Relaxed crystal structures

Ba2AuO2Br (R-3m), relaxed in r2SCAN+rVV10:
{"group": "R-3m", "cell": {"a": 4.315, "c": 29.666}, "sites": [["Ba", "6c", 0, 0, 0.2462], ["Au", "3a", 0, 0, 0], ["O", "6c", 0, 0, 0.0674], ["Br", "3b", 0, 0, 0.5]]}

Ba3Au2O6 (Pmmm), relaxed in r2SCAN+rVV10:
{"group": "Pmmm", "cell": {"a": 3.602, "b": 5.983, "c": 9.135}, "sites": [["Ba", "1a", 0, 0, 0], ["Ba", "2r", 0, 0.5, 0.3032], ["Au", "2s", 0.5, 0, 0.3364], ["O", "2p", 0.5, 0.236, 0.5], ["O", "4v", 0.5, 0.2315, 0.1813]]}

Ba2CdAu2O6 (P2/m), no spin, relaxed in r2SCAN+rVV10:
{"group": "P2/m", "cell": {"a": 4.088, "b": 6.052, "c": 7.938, "beta": 94.96}, "sites": [["Ba", "2m", 0.2948, 0, 0.2466], ["Cd", "1b", 0, 0.5, 0], ["Au", "2n", 0.3432, 0.5, 0.6648], ["O", "2l", 0.5, 0.2756, 0.5], ["O", "4o", 0.208, 0.2693, 0.8226]]}

BaAu2O4 (Fmmm), no spin, relaxed in r2SCAN+rVV10:
{"group": "Fmmm", "cell": {"a": 11.94, "b": 6.756, "c": 5.933}, "sites": [["Ba", "4a", 0, 0, 0], ["Au", "8e", 0.25, 0.25, 0], ["O", "16l", 0.137, 0.25, 0.25]]}

NaLu2AuO4 (P-3m1), relaxed in r2SCAN+rVV10:
{"group": "P-3m1", "cell": {"a": 3.359, "c": 11.543}, "sites": [["Au", "1a", 0, 0, 0], ["Na", "1b", 0, 0, 0.5], ["Lu", "2d", "1/3", "2/3", 0.2655], ["O", "2c", 0, 0, 0.1759], ["O", "2d", "1/3", "2/3", 0.6351]]}

Lu2AgAuO4 (P2/m), no spin, relaxed in r2SCAN+rVV10:
{"group": "P2/m", "cell": {"a": 5.881, "b": 3.401, "c": 6.467, "beta": 107.67}, "sites": [["Au", "1a", 0, 0, 0], ["Ag", "1e", 0.5, 0.5, 0], ["Lu", "1g", 0.5, 0, 0.5], ["Lu", "1f", 0, 0.5, 0.5], ["O", "2m", 0.1074, 0, 0.328], ["O", "2n", 0.6136, 0.5, 0.3363]]}

Ba3Au2O6 (C2/m), no spin, relaxed in r2SCAN+rVV10:
{"group": "C2/m", "cell": {"a": 15.318, "b": 5.927, "c": 4.326, "beta": 101.24}, "sites": [["Ba", "2d", 0, 0.5, 0.5], ["Ba", "4i", 0.3016, 0, 0.7718], ["Au", "4i", 0.0813, 0, 0.8457], ["O", "4g", 0, 0.2301, 0], ["O", "8j", 0.155, 0.2422, 0.7059]]}

BaAu2O4 (Fmmm), relaxed in r2SCAN:
{"group": "Fmmm", "cell": {"a": 11.955, "b": 6.924, "c": 5.943}, "sites": [["Ba", "4a", 0, 0, 0], ["Au", "8e", 0.25, 0.25, 0], ["O", "16l", 0.1372, 0.25, 0.25]]}

LiLaAu2O5 (P1), relaxed in r2SCAN:
{"group": "P1", "cell": {"a": 6.091, "b": 3.902, "c": 5.48, "alpha": 90.76, "beta": 101.89, "gamma": 74.47}, "sites": [["La", "1a", 0, 0, 0.5], ["Li", "1a", 0.497, 0.5916, 0.4348], ["Au", "1a", 0.2997, 0.166, 0.08], ["Au", "1a", 0.7009, 0.4676, 0.9112], ["O", "1a", -0.0093, 0.0622, -0.0124], ["O", "1a", 0.2041, 0.4441, 0.3651], ["O", "1a", 0.7986, 0.6043, 0.6116], ["O", "1a", 0.3953, 0.8443, 0.8039], ["O", "1a", 0.6087, 0.2656, 0.197]]}

Ba3Au2O6 (C2/m), relaxed in r2SCAN+rVV10:
{"group": "C2/m", "cell": {"a": 15.314, "b": 5.927, "c": 4.327, "beta": 101.29}, "sites": [["Ba", "2d", 0, 0.5, 0.5], ["Ba", "4i", 0.3016, 0, 0.7717], ["Au", "4i", 0.0813, 0, 0.8458], ["O", "4g", 0, 0.2301, 0], ["O", "8j", 0.155, 0.2423, 0.7061]]}
